Relaxed point defects in CaAl2As2O7 (R-3c)

Each is one defect in a periodic cell, named by the atoms that it adds and removes. Nearby atoms may have rearranged, and its site needn't be the most stable one. Unless it was free, the lattice is the bulk crystal's, which may come from another functional.

O in place of one Al atom (Al15As16Ca8O57, charge -2, atomic moments summing to 0.9 μB), loosely relaxed in r2SCAN:
96
Lattice="-10.2714 0 0 -5.1357 -8.8953 0 -5.1357 -2.9651 15.0256" pbc="T T T"
Ca -10.21 -8.877 0.05
Ca -12.772 -4.427 0.049
Ca -5.226 -8.917 0.128
Ca -7.794 -4.487 0.093
O -13.92 -6.103 1.344
O -13.467 -8.943 1.426
O -11.203 -7.138 1.363
O -5.797 -4.505 1.408
O -3.502 -2.727 1.409
O -6.163 -1.639 1.416
O -8.265 -8.975 1.513
O -8.623 -2.72 1.533
O -6.1 -7.183 1.587
O -8.724 -6.157 1.568
O -10.848 -4.504 1.556
O -11.279 -1.717 1.599
Al -12.854 -7.373 1.98
Al -5.154 -2.968 2.029
Al -7.722 -7.451 2.295
Al -10.226 -2.994 2.284
As -10.297 -5.979 2.424
As -5.128 -5.887 2.356
As -2.595 -1.536 2.426
As -7.681 -1.441 2.366
O -12.791 -7.214 3.657
O -5.126 -2.99 3.718
O -7.852 -7.561 3.972
O -10.12 -3.077 3.962
As -15.356 -8.796 4.755
As -10.28 -8.953 5.119
As -7.703 -4.564 5.223
As -12.731 -4.366 5.226
Al -12.82 -7.378 5.356
Al -5.163 -3.012 5.428
O -5.785 -7.402 5.574
O -11.079 -1.209 5.599
O -13.808 -8.804 5.697
Al -10.167 -2.781 5.717
Al -7.599 -7.561 5.761
O -11.211 -7.695 6.026
O -6.103 -4.371 6.031
O -5.832 -1.477 5.998
O -8.82 -8.867 6.083
O -13.323 -5.834 6.068
O -8.475 -3.23 6.105
O -3.514 -3.188 6.06
O -8.288 -5.942 6.211
O -11.305 -4.077 6.265
Ca -12.857 -10.155 7.418
Ca -15.369 -6.056 7.434
Ca -12.68 -1.542 7.398
Ca -10.344 -5.975 7.533
O -7.046 -8.11 7.63
O -9.998 -1.991 7.712
O -14.161 -7.672 8.447
O -9.365 -4.324 8.949
O -9.567 -10.389 9.002
O -11.812 -8.682 8.983
O -9.26 -7.469 9.012
O -6.971 -5.899 8.975
O -14.458 -4.197 9.012
O -6.697 -3.073 8.981
O -12.152 -5.966 9.069
O -11.864 -3.109 9.1
As -7.462 -7.59 9.237
As -10.142 -2.73 9.272
Al -10.192 -8.836 9.649
Al -7.707 -4.434 9.589
As -12.993 -7.492 9.668
Al -12.821 -4.464 9.698
As -5.123 -2.922 9.851
O -15.947 -9.768 11.182
O -15.271 -8.524 11.228
O -7.716 -4.411 11.301
O -10.226 -8.882 11.362
O -12.89 -4.453 11.407
As -18.051 -10.434 12.747
As -12.827 -10.346 12.732
As -10.301 -5.952 12.753
As -15.42 -5.911 12.785
Al -15.477 -8.925 12.965
Al -7.742 -4.423 12.983
Al -10.26 -8.89 13.053
Al -12.846 -4.463 13.093
O -14.39 -10.158 13.607
O -17.128 -9.114 13.575
O -9.382 -4.666 13.619
O -9.296 -10.242 13.696
O -11.917 -9.12 13.672
O -14.903 -7.381 13.689
O -9.629 -7.345 13.671
O -11.827 -5.789 13.694
O -6.705 -5.698 13.659
O -14.487 -4.713 13.744
O -12.218 -2.907 13.692
O -7.14 -2.887 13.657

O in place of one Al atom (Al15As16Ca8O57, charge -4, atomic moments summing to 0.8 μB), loosely relaxed in r2SCAN:
96
Lattice="-10.2714 0 0 -5.1357 -8.8953 0 -5.1357 -2.9651 15.0256" pbc="T T T"
Ca -5.127 -8.801 0.034
O -13.418 -8.917 1.443
O -11.212 -7.079 1.388
O -5.804 -4.489 1.376
O -3.445 -2.748 1.379
O -6.113 -1.592 1.366
O -8.27 -8.967 1.539
O -13.888 -6.026 1.489
O -10.777 -4.459 1.545
O -8.701 -6.156 1.595
O -8.569 -2.701 1.561
O -11.237 -1.669 1.633
O -6.071 -7.173 1.664
Al -5.119 -2.948 1.935
Al -12.849 -7.348 2.025
Al -7.707 -7.459 2.315
Al -10.184 -2.946 2.29
As -7.606 -1.414 2.349
As -10.275 -5.935 2.423
As -5.153 -5.824 2.395
As -2.576 -1.546 2.403
O -5.146 -2.972 3.641
O -12.771 -7.297 3.719
O -7.86 -7.566 4
O -10.127 -3.056 3.98
As -15.39 -8.78 4.806
As -10.339 -8.963 5.128
As -7.77 -4.615 5.202
As -12.768 -4.419 5.201
Al -5.205 -3.043 5.344
Al -12.851 -7.423 5.413
O -11.164 -1.206 5.566
O -5.839 -7.418 5.665
Al -10.214 -2.777 5.746
O -13.865 -8.812 5.822
Al -7.653 -7.59 5.792
O -6.141 -4.398 5.963
O -3.566 -3.227 6.005
O -5.88 -1.524 5.958
O -8.862 -8.926 6.055
O -11.256 -7.75 6.112
O -13.37 -5.867 6.086
O -8.504 -3.272 6.093
O -8.344 -5.969 6.231
O -11.355 -4.108 6.236
Ca -12.757 -1.598 7.391
Ca -12.855 -10.291 7.456
Ca -15.42 -5.995 7.491
Ca -10.445 -5.952 7.604
O -10.049 -2.049 7.603
O -7.176 -8.184 7.663
O -14.501 -7.632 8.726
O -9.76 -10.354 8.989
O -9.403 -7.511 9.01
O -12.273 -5.987 9.031
O -7.104 -5.933 8.962
O -9.439 -4.332 8.974
O -14.511 -4.15 8.966
O -6.773 -3.137 8.96
O -11.909 -3.112 9.055
O -12.08 -8.76 9.194
As -10.179 -2.676 9.248
As -7.593 -7.624 9.256
Al -7.797 -4.461 9.63
Al -10.374 -8.823 9.727
Al -12.869 -4.471 9.669
As -13.276 -7.591 9.892
As -5.208 -2.926 9.854
O -14.005 -8.567 11.237
O -7.716 -4.429 11.333
O -10.256 -8.827 11.419
O -12.968 -4.452 11.366
O -16.133 -10.14 11.473
As -17.645 -10.31 12.42
Al -15.263 -8.961 12.533
As -12.699 -10.322 12.723
As -15.378 -5.858 12.748
As -10.257 -5.926 12.763
Al -7.695 -4.402 13.031
Al -10.152 -8.924 13.13
Al -12.8 -4.367 13.051
O -16.935 -8.972 13.434
O -14.841 -7.364 13.497
O -12.015 -2.858 13.515
O -14.262 -10.086 13.552
O -9.342 -4.645 13.648
O -11.86 -9.067 13.692
O -9.587 -7.301 13.683
O -11.807 -5.741 13.658
O -6.652 -5.689 13.671
O -14.417 -4.697 13.746
O -7.091 -2.896 13.726
O -9.282 -10.184 13.885
Ca -15.301 -11.693 14.936
Ca -17.823 -7.509 14.955
Ca -12.967 -7.454 14.987

O in place of one As atom (Al16As15Ca8O57, charge +1, atomic moments summing to 1.7 μB), loosely relaxed in r2SCAN:
96
Lattice="-10.2714 0 0 -5.1357 -8.8953 0 -5.1357 -2.9651 15.0256" pbc="T T T"
Ca -7.721 -4.483 0.002
O -13.444 -8.962 1.377
O -8.301 -8.966 1.42
O -11.191 -7.17 1.429
O -6.045 -7.168 1.388
O -13.856 -6.106 1.398
O -10.853 -4.512 1.448
O -5.745 -4.506 1.402
O -8.61 -2.733 1.418
O -3.477 -2.735 1.406
O -11.283 -1.672 1.432
O -6.146 -1.658 1.401
O -8.719 -6.134 1.465
Al -12.844 -7.421 2.021
Al -5.124 -2.968 2.028
Al -7.668 -7.435 2.055
Al -10.245 -2.965 2.072
As -5.126 -5.929 2.296
As -7.686 -1.474 2.288
As -2.558 -1.498 2.315
As -10.265 -5.943 2.352
O -12.898 -7.472 3.717
O -7.567 -7.487 3.747
O -5.119 -2.946 3.725
O -10.222 -2.925 3.766
As -10.317 -8.864 5.176
As -7.688 -4.479 5.191
As -12.835 -4.384 5.152
Al -7.627 -7.499 5.43
Al -12.935 -7.354 5.394
Al -5.137 -2.944 5.42
O -15.334 -8.596 5.542
Al -10.256 -2.935 5.462
O -13.497 -5.809 6.013
O -11.284 -4.292 6.041
O -8.767 -8.689 6.083
O -11.329 -7.687 6.09
O -8.208 -5.947 6.088
O -6.148 -4.246 6.069
O -8.624 -3.253 6.111
O -3.508 -3.182 6.085
O -5.778 -1.412 6.051
O -14.071 -8.561 6.185
O -5.924 -7.611 6.157
O -11.039 -1.592 6.276
Ca -7.802 -10.372 7.548
Ca -10.27 -5.947 7.472
Ca -7.689 -1.522 7.526
Ca -5.082 -5.8 7.563
O -14.78 -10.414 8.922
O -17.069 -8.642 8.912
O -11.946 -8.638 8.939
O -9.263 -7.572 8.938
O -14.403 -7.546 8.943
O -12.248 -5.96 8.911
O -7.088 -5.981 8.938
O -9.348 -4.199 8.923
O -9.719 -10.408 8.968
O -14.465 -4.147 8.996
O -6.679 -3.15 8.959
O -11.81 -3.114 8.971
Al -15.423 -8.869 9.538
Al -10.306 -8.856 9.587
Al -7.712 -4.453 9.578
Al -12.822 -4.427 9.603
As -12.86 -7.379 9.832
As -7.712 -7.408 9.827
As -10.252 -2.94 9.812
As -5.158 -2.928 9.892
O -15.42 -8.903 11.236
O -10.284 -8.854 11.282
O -12.783 -4.472 11.296
O -7.736 -4.455 11.273
As -17.971 -10.395 12.69
As -12.832 -10.376 12.69
As -15.406 -5.927 12.686
As -10.275 -5.945 12.733
Al -15.411 -8.895 12.933
Al -10.265 -8.896 12.978
Al -12.827 -4.458 12.993
Al -7.71 -4.451 12.97
O -14.376 -10.186 13.576
O -9.241 -10.21 13.585
O -17.047 -9.142 13.576
O -11.91 -9.141 13.599
O -14.8 -7.358 13.577
O -9.644 -7.361 13.622
O -11.808 -5.764 13.636
O -6.669 -5.743 13.595
O -14.478 -4.693 13.594
O -9.349 -4.689 13.609
O -12.219 -2.909 13.61
O -7.101 -2.907 13.596
Ca -15.39 -11.837 15.018
Ca -17.935 -7.419 15.02
Ca -5.141 -2.974 15.003

O in place of one As atom (Al16As15Ca8O57, charge -1), loosely relaxed in r2SCAN:
96
Lattice="-10.2714 0 0 -5.1357 -8.8953 0 -5.1357 -2.9651 15.0256" pbc="T T T"
Ca -7.697 -4.47 0.025
Ca -12.822 -4.43 0.005
Ca -5.099 -0.011 0.005
Ca -0.008 -0.009 0.004
O -13.446 -8.957 1.401
O -8.281 -8.966 1.426
O -11.168 -7.173 1.378
O -6.036 -7.159 1.394
O -13.844 -6.112 1.386
O -10.846 -4.518 1.418
O -5.724 -4.498 1.42
O -8.609 -2.726 1.422
O -3.481 -2.728 1.434
O -11.28 -1.683 1.437
O -6.149 -1.653 1.423
O -8.693 -6.129 1.467
Al -12.811 -7.416 2.01
Al -7.655 -7.436 2.077
Al -10.243 -2.979 2.087
Al -5.125 -2.955 2.068
As -10.259 -5.947 2.335
As -5.103 -5.928 2.314
As -7.695 -1.476 2.33
As -2.543 -1.495 2.354
O -12.756 -7.407 3.699
O -7.559 -7.507 3.761
O -10.225 -3.005 3.768
O -5.149 -2.938 3.76
As -12.869 -4.397 5.143
As -10.295 -8.865 5.199
As -7.728 -4.517 5.186
O -15.163 -8.175 5.284
Al -12.904 -7.354 5.387
Al -7.564 -7.546 5.457
Al -10.339 -2.906 5.486
Al -5.173 -2.943 5.464
O -13.514 -5.828 6.007
O -11.306 -4.385 5.981
O -8.746 -8.718 6.095
O -14.02 -8.565 6.096
O -11.281 -7.656 6.088
O -5.887 -7.555 6.15
O -8.223 -5.992 6.085
O -6.188 -4.256 6.075
O -8.681 -3.325 6.105
O -3.551 -3.222 6.118
O -5.822 -1.4 6.065
O -11.031 -1.604 6.281
Ca -10.265 -5.912 7.443
Ca -7.909 -1.501 7.428
Ca -5.089 -5.82 7.525
Ca -12.765 -1.521 7.471
O -9.683 -10.42 8.944
O -11.953 -8.658 8.903
O -9.277 -7.559 8.932
O -12.256 -5.974 8.929
O -7.096 -5.971 8.938
O -6.699 -3.124 8.912
O -14.784 -10.429 9.046
O -17.083 -8.63 8.956
O -14.409 -7.573 8.954
O -14.491 -4.18 9.006
O -9.366 -4.202 8.96
O -11.821 -3.138 9.046
Al -10.304 -8.876 9.533
Al -15.444 -8.874 9.575
Al -12.85 -4.448 9.62
Al -7.713 -4.43 9.553
As -12.854 -7.413 9.824
As -7.734 -7.388 9.836
As -5.177 -2.917 9.847
As -10.271 -2.973 9.908
O -10.306 -8.868 11.241
O -15.45 -8.848 11.28
O -12.842 -4.508 11.318
O -7.696 -4.426 11.255
As -17.966 -10.393 12.691
As -12.844 -10.376 12.684
As -15.394 -5.928 12.697
As -10.276 -5.943 12.698
Al -10.272 -8.901 12.936
Al -7.702 -4.447 12.948
Al -15.421 -8.885 12.971
Al -12.831 -4.463 13.01
O -14.383 -10.186 13.593
O -9.255 -10.218 13.561
O -17.063 -9.138 13.603
O -11.911 -9.138 13.587
O -14.796 -7.352 13.615
O -9.646 -7.37 13.588
O -11.796 -5.761 13.64
O -6.673 -5.744 13.587
O -14.479 -4.692 13.627
O -9.336 -4.701 13.592
O -12.217 -2.911 13.616
O -7.105 -2.905 13.598

O in place of one As atom (Al16As15Ca8O57, charge -3), loosely relaxed in r2SCAN:
96
Lattice="-10.2714 0 0 -5.1357 -8.8953 0 -5.1357 -2.9651 15.0256" pbc="T T T"
Ca -12.841 -4.457 0.034
Ca -7.667 -4.453 0.04
Ca -5.105 -0.051 0.043
Ca -10.246 -0.023 0.031
O -11.163 -7.194 1.299
O -13.83 -6.161 1.338
O -8.704 -6.145 1.313
O -10.838 -4.542 1.277
O -13.427 -8.991 1.401
O -8.269 -8.975 1.378
O -6.023 -7.193 1.395
O -8.618 -2.743 1.396
O -11.279 -1.683 1.407
O -5.712 -4.516 1.461
O -3.473 -2.754 1.512
O -6.137 -1.689 1.496
Al -12.782 -7.442 1.999
Al -7.676 -7.419 2.016
Al -10.269 -3.018 2.01
As -10.244 -5.952 2.242
Al -5.116 -2.989 2.17
As -5.067 -5.972 2.334
As -7.715 -1.509 2.373
As -2.525 -1.47 2.372
O -12.665 -7.393 3.665
O -7.761 -7.362 3.683
O -10.343 -3.184 3.669
O -5.156 -3.002 3.857
As -9.857 -8.858 5.213
As -13.059 -4.91 5.214
Al -12.688 -7.848 5.349
O -5.771 -6.187 5.267
As -7.96 -4.141 5.252
Al -7.407 -7.114 5.364
Al -10.722 -2.988 5.355
Al -5.141 -2.984 5.569
O -13.17 -9.419 5.682
O -11.805 -1.769 5.734
O -10.972 -7.691 5.936
O -11.464 -4.563 5.896
O -8.349 -5.7 6.001
O -8.462 -8.333 6.143
O -5.842 -7.443 6.162
O -13.327 -6.386 6.15
O -9.155 -3.226 6.179
O -3.843 -3.926 6.304
O -6.614 -3.605 6.324
O -4.973 -1.388 6.288
Ca -10.261 -5.957 7.313
Ca -7.875 -10.278 7.385
Ca -15.266 -5.785 7.401
Ca -7.74 -1.692 7.386
O -14.804 -10.434 8.901
O -17.062 -8.662 8.922
O -11.925 -8.664 8.944
O -14.385 -7.574 8.918
O -9.267 -7.61 8.968
O -12.221 -5.974 8.955
O -7.101 -5.989 8.951
O -9.342 -4.219 8.985
O -11.819 -3.141 8.957
O -9.651 -10.464 9.174
O -14.507 -4.225 9.176
O -6.675 -3.132 9.191
Al -15.41 -8.887 9.494
Al -10.307 -8.89 9.608
Al -7.718 -4.482 9.627
Al -12.811 -4.442 9.609
As -12.853 -7.412 9.808
As -7.703 -7.427 9.817
As -10.274 -2.942 9.816
As -5.137 -2.973 10.063
O -15.4 -8.903 11.215
O -10.346 -8.803 11.317
O -7.758 -4.579 11.334
O -12.712 -4.458 11.318
As -17.961 -10.401 12.68
As -12.82 -10.406 12.685
As -10.25 -5.952 12.733
As -15.384 -5.948 12.684
Al -15.393 -8.916 12.908
Al -10.279 -8.906 12.997
Al -12.801 -4.458 13.001
Al -7.686 -4.493 13.014
O -14.388 -10.244 13.542
O -17.043 -9.125 13.545
O -14.741 -7.384 13.544
O -9.238 -10.22 13.575
O -11.916 -9.176 13.637
O -6.629 -5.777 13.638
O -14.453 -4.709 13.597
O -12.216 -2.904 13.636
O -7.073 -2.935 13.598
O -9.659 -7.379 13.653
O -11.782 -5.753 13.656
O -9.314 -4.736 13.674

O in place of one As atom (Al16As15Ca8O57, charge -2, atomic moments summing to 0.9 μB), loosely relaxed in r2SCAN:
96
Lattice="-10.2714 0 0 -5.1357 -8.8953 0 -5.1357 -2.9651 15.0256" pbc="T T T"
Ca -15.391 -8.893 0.041
Ca -10.253 -8.868 0.025
Ca -12.801 -4.429 0.031
Ca -7.716 -4.427 0.038
O -8.28 -8.953 1.378
O -13.437 -8.928 1.436
O -11.188 -7.135 1.376
O -6.041 -7.146 1.385
O -13.868 -6.097 1.357
O -8.717 -6.117 1.386
O -10.841 -4.484 1.413
O -5.744 -4.475 1.411
O -8.614 -2.691 1.44
O -3.478 -2.72 1.446
O -11.284 -1.659 1.444
O -6.144 -1.631 1.434
Al -12.824 -7.37 2.044
Al -7.676 -7.409 2.022
Al -10.248 -2.95 2.11
Al -5.128 -2.943 2.077
As -10.25 -5.922 2.324
As -5.114 -5.908 2.312
As -2.554 -1.462 2.352
As -7.685 -1.45 2.365
O -7.68 -7.431 3.7
O -12.78 -7.252 3.713
O -10.25 -2.995 3.783
O -5.156 -2.947 3.766
O -15.161 -7.737 5.006
As -10.327 -8.868 5.21
As -12.874 -4.573 5.222
As -7.808 -4.469 5.21
Al -13.129 -7.571 5.383
Al -7.589 -7.495 5.394
Al -5.159 -2.975 5.472
Al -10.396 -2.832 5.504
O -13.519 -9.166 5.86
O -11.277 -7.646 6.044
O -5.872 -7.336 5.953
O -11.309 -4.362 6.017
O -8.732 -8.67 6.054
O -8.277 -5.968 6.07
O -6.258 -4.215 6.096
O -13.432 -5.971 6.179
O -3.589 -3.379 6.164
O -8.768 -3.325 6.159
O -11.226 -1.536 6.175
O -5.652 -1.432 6.171
Ca -10.321 -5.973 7.381
Ca -7.743 -1.563 7.434
Ca -2.627 -1.541 7.414
Ca -5.093 -5.78 7.498
O -17.076 -8.663 8.891
O -14.399 -7.601 8.877
O -9.273 -7.604 8.943
O -14.767 -10.468 8.993
O -11.941 -8.681 8.974
O -12.229 -5.996 8.992
O -7.087 -6.006 8.96
O -9.366 -4.254 8.991
O -11.819 -3.152 9.026
O -6.666 -3.191 9.006
O -9.683 -10.455 9.061
O -14.48 -4.215 9.072
Al -15.431 -8.911 9.488
Al -10.301 -8.891 9.595
Al -12.824 -4.459 9.638
Al -7.721 -4.482 9.592
As -12.888 -7.436 9.825
As -7.717 -7.446 9.815
As -10.264 -2.984 9.876
As -5.162 -2.972 9.941
O -15.445 -8.852 11.206
O -10.295 -8.833 11.302
O -12.813 -4.477 11.342
O -7.712 -4.479 11.3
As -17.972 -10.386 12.692
As -12.816 -10.358 12.681
As -15.396 -5.906 12.698
As -10.259 -5.923 12.731
Al -15.41 -8.881 12.898
Al -10.264 -8.876 12.992
Al -12.819 -4.448 13.029
Al -7.695 -4.436 12.988
O -14.383 -10.187 13.54
O -9.242 -10.199 13.591
O -17.045 -9.12 13.563
O -11.913 -9.119 13.617
O -14.785 -7.354 13.564
O -9.631 -7.345 13.631
O -6.657 -5.731 13.62
O -14.466 -4.691 13.643
O -9.332 -4.676 13.633
O -12.22 -2.892 13.636
O -7.079 -2.887 13.598
O -11.787 -5.745 13.659

Ca in place of one O atom (Al16As16Ca9O55, charge +2), loosely relaxed in r2SCAN:
96
Lattice="-10.2714 0 0 -5.1357 -8.8953 0 -5.1357 -2.9651 15.0256" pbc="T T T"
O -5.83 -4.43 1.298
O -3.516 -2.63 1.291
O -6.208 -1.626 1.297
O -8.308 -8.818 1.415
O -13.989 -6.138 1.406
O -8.672 -2.726 1.446
O -13.601 -8.951 1.452
O -11.275 -1.498 1.477
O -11.267 -7.123 1.606
O -8.768 -6.017 1.642
O -10.963 -4.447 1.66
Al -5.154 -2.927 1.937
Al -12.944 -7.386 2.084
Al -7.638 -7.294 2.077
Al -10.304 -2.882 2.121
As -5.319 -5.855 2.255
As -7.667 -1.507 2.286
As -2.679 -1.415 2.275
As -10.331 -5.895 2.517
Ca -15.409 -8.841 3.06
O -5.152 -2.845 3.632
O -7.217 -7.692 3.737
O -13.317 -7.651 3.772
O -10.276 -2.406 3.795
As -10.261 -8.897 5.069
As -12.851 -4.449 5.062
As -7.682 -4.408 5.054
Al -5.123 -2.939 5.336
Al -7.621 -7.447 5.435
Al -12.904 -7.431 5.462
Al -10.263 -2.888 5.48
As -15.391 -8.902 5.726
O -8.315 -5.884 5.846
O -11.202 -7.609 5.882
O -11.264 -4.279 5.88
O -8.733 -8.701 5.983
O -13.45 -5.843 6.008
O -6.15 -4.253 5.958
O -8.608 -3.212 6.008
O -3.474 -3.187 5.957
O -5.728 -1.401 6.005
O -13.808 -8.639 6.432
O -6.136 -7.644 6.414
O -10.835 -1.494 6.449
Ca -10.241 -5.946 7.445
Ca -5.109 -5.822 7.582
Ca -7.6 -1.562 7.601
Ca -2.686 -1.499 7.59
O -12.229 -5.987 8.833
O -11.932 -8.64 8.924
O -9.243 -7.637 8.908
O -7.099 -6.039 8.901
O -9.308 -4.212 8.878
O -14.415 -4.141 8.907
O -11.749 -3.131 8.862
O -14.692 -10.423 9.009
O -9.722 -10.431 8.987
O -17.054 -8.736 8.998
O -14.426 -7.539 9.013
O -6.626 -3.231 8.952
Al -12.768 -4.432 9.493
Al -15.393 -8.906 9.618
Al -10.311 -8.876 9.602
Al -7.698 -4.506 9.561
As -7.709 -7.452 9.833
As -12.836 -7.37 9.819
As -10.23 -2.978 9.813
As -5.114 -2.992 9.879
O -12.743 -4.445 11.186
O -15.42 -8.924 11.318
O -10.344 -8.859 11.298
O -7.694 -4.514 11.256
As -17.972 -10.411 12.685
As -12.831 -10.341 12.728
As -15.47 -6.013 12.655
As -10.242 -5.954 12.652
Al -12.799 -4.507 12.868
Al -7.733 -4.452 12.945
Al -15.427 -8.934 13.001
Al -10.269 -8.88 12.989
O -11.804 -5.813 13.529
O -14.447 -4.777 13.465
O -9.253 -10.217 13.567
O -9.608 -7.351 13.599
O -6.67 -5.704 13.643
O -9.381 -4.661 13.565
O -12.287 -2.963 13.598
O -7.098 -2.914 13.569
O -14.351 -10.172 13.674
O -17.048 -9.221 13.667
O -11.879 -9.167 13.706
O -14.883 -7.38 13.656
Ca -15.341 -3.116 14.69
Ca -15.429 -11.821 14.961
Ca -17.975 -7.445 15.001
Ca -12.902 -7.374 14.961

Ca in place of one O atom (Al16As16Ca9O55, charge +4), loosely relaxed in r2SCAN:
96
Lattice="-10.2714 0 0 -5.1357 -8.8953 0 -5.1357 -2.9651 15.0256" pbc="T T T"
O -3.54 -2.642 1.038
O -5.976 -4.493 1.235
O -8.701 -2.632 1.384
O -6.217 -1.514 1.356
O -13.725 -8.843 1.495
Al -5.208 -2.929 1.519
O -11.338 -1.455 1.465
O -8.518 -8.93 1.569
O -10.995 -4.36 1.584
O -11.447 -7.024 1.665
O -3.769 -5.827 1.758
O -8.987 -6.137 2.016
Al -10.316 -2.827 2.091
Al -13.099 -7.288 2.183
As -2.731 -1.582 2.196
As -7.741 -1.425 2.277
As -10.629 -5.755 2.626
As -5.25 -5.342 2.618
Al -8.477 -7.635 2.721
Ca -15.527 -8.827 3.124
O -4.909 -3.571 3.246
O -7.183 -7.685 3.849
O -13.421 -7.64 3.849
O -10.281 -2.385 3.775
As -9.977 -8.683 4.883
As -7.661 -4.362 5.033
Al -4.949 -3.025 5.001
As -12.69 -4.536 5.062
O -5.522 -1.37 5.115
Al -12.842 -7.474 5.495
Al -10.206 -2.853 5.476
Al -7.474 -7.394 5.604
O -11.101 -7.657 5.741
As -15.288 -8.909 5.764
O -6.051 -4.161 5.786
O -3.371 -3.184 5.759
O -8.206 -5.83 5.902
O -11.157 -4.266 5.915
O -8.631 -8.678 6.023
O -8.535 -3.146 5.981
O -13.317 -5.866 6.07
O -13.7 -8.696 6.467
O -5.963 -7.601 6.475
O -10.771 -1.486 6.48
Ca -10.189 -5.899 7.528
Ca -12.883 -1.585 7.627
Ca -15.288 -5.761 7.651
Ca -7.611 -1.607 7.703
O -9.734 -10.403 8.893
O -11.902 -8.64 8.919
O -9.219 -7.604 8.924
O -7.044 -6.052 8.913
O -12.184 -5.995 8.859
O -9.224 -4.175 8.878
O -14.292 -4.077 8.904
O -6.534 -3.289 8.922
O -11.665 -3.142 8.919
O -14.643 -10.412 9.028
O -17.04 -8.748 8.959
O -14.396 -7.526 9.022
Al -12.683 -4.441 9.548
Al -15.38 -8.896 9.595
Al -10.277 -8.862 9.598
Al -7.632 -4.521 9.578
As -7.67 -7.468 9.831
As -12.805 -7.381 9.831
As -10.144 -2.97 9.858
As -5.044 -2.953 9.85
O -12.65 -4.511 11.235
O -15.457 -8.957 11.29
O -10.277 -8.916 11.3
O -7.675 -4.475 11.27
As -15.577 -6.043 12.592
As -18.05 -10.484 12.715
As -12.845 -10.354 12.742
As -10.319 -5.971 12.676
Al -12.843 -4.585 12.903
Al -15.469 -8.965 12.961
Al -10.279 -8.875 12.995
Al -7.807 -4.436 12.954
O -14.521 -4.838 13.389
O -9.481 -4.621 13.53
O -15.017 -7.397 13.637
O -9.626 -7.342 13.63
O -11.85 -5.861 13.641
O -6.739 -5.698 13.623
O -7.167 -2.917 13.636
O -9.277 -10.186 13.664
O -14.348 -10.112 13.709
O -17.048 -9.339 13.672
O -11.892 -9.166 13.693
O -12.423 -3.033 13.668
Ca -15.353 -3.187 14.613
Ca -15.533 -11.727 14.881
Ca -17.903 -7.489 14.881
Ca -13.067 -7.504 14.921

Ca in place of one O atom (Al16As16Ca9O55, charge -2), loosely relaxed in r2SCAN:
96
Lattice="-10.2714 0 0 -5.1357 -8.8953 0 -5.1357 -2.9651 15.0256" pbc="T T T"
O -10.834 -4.517 1.285
O -5.698 -4.503 1.252
O -8.308 -8.952 1.401
O -6.041 -7.146 1.377
O -8.718 -6.139 1.404
O -3.463 -2.733 1.394
O -11.296 -1.637 1.367
O -6.153 -1.629 1.379
O -13.455 -8.948 1.492
O -11.209 -7.182 1.51
O -13.813 -6.087 1.519
O -8.598 -2.757 1.499
Al -5.134 -2.967 1.937
Al -7.665 -7.425 2.029
Al -10.291 -2.964 1.967
Al -12.847 -7.424 2.176
As -10.254 -5.885 2.291
As -5.152 -5.876 2.278
As -2.548 -1.483 2.299
As -7.662 -1.482 2.35
O -5.246 -3.09 3.627
O -10.557 -3.04 3.644
O -7.584 -7.498 3.72
O -12.892 -7.545 3.875
As -7.708 -4.697 5.015
As -10.339 -9.061 5.119
As -12.902 -4.763 5.135
As -15.402 -9.083 5.279
Al -10.364 -3.176 5.324
Al -5.226 -3.147 5.326
Al -7.696 -7.598 5.417
Al -12.846 -7.621 5.593
O -8.666 -3.377 5.721
O -8.711 -8.954 5.887
O -3.569 -3.434 5.889
O -8.322 -6.058 5.995
O -6.215 -4.458 5.976
O -11.382 -4.438 6.016
O -5.718 -1.608 6.014
O -11.174 -7.839 6.104
O -13.898 -8.909 6.212
O -6.112 -7.888 6.175
O -13.504 -6.079 6.182
O -10.847 -1.664 6.154
Ca -2.775 -1.792 7.213
Ca -15.472 -6.072 7.73
Ca -10.031 -5.998 7.684
Ca -8.3 -2.031 7.656
O -9.097 -4.104 8.456
O -9.704 -10.446 8.85
O -9.259 -7.787 8.797
O -14.405 -4.15 8.839
O -12.072 -8.529 9.022
O -12.048 -5.735 9.004
O -6.689 -3.034 8.991
O -12.09 -2.634 9.188
O -6.808 -5.714 9.329
O -14.725 -10.233 9.402
Al -10.415 -8.868 9.401
O -16.634 -8.216 9.436
O -14.239 -7.234 9.376
Al -7.839 -4.302 9.591
Al -12.776 -4.239 9.607
As -5.137 -2.987 9.791
As -12.595 -7.14 10.006
Ca -7.965 -9.512 10.121
Al -15.075 -8.644 10.138
As -10.645 -2.419 10.45
As -6.946 -6.93 10.662
O -10.14 -9.105 11.149
O -7.893 -4.259 11.313
O -12.859 -4.244 11.322
As -12.801 -10.336 12.622
As -15.384 -5.829 12.562
As -10.252 -5.816 12.64
Al -15.295 -8.801 12.724
As -17.916 -10.335 12.797
Al -10.215 -8.868 12.856
Al -12.859 -4.375 13.029
Al -7.705 -4.359 12.993
O -9.628 -7.3 13.445
O -14.337 -10.117 13.533
O -16.918 -9.054 13.527
O -11.874 -9.043 13.467
O -14.768 -7.26 13.488
O -6.658 -5.676 13.532
O -11.791 -5.697 13.567
O -7.068 -2.827 13.626
O -9.186 -10.04 13.739
O -9.329 -4.657 13.673
O -12.166 -2.842 13.681
O -14.412 -4.576 13.787
Ca -12.876 -7.373 14.9
Ca -7.686 -7.397 14.899
Ca -20.498 -11.813 14.994
Ca -15.351 -11.759 15.001
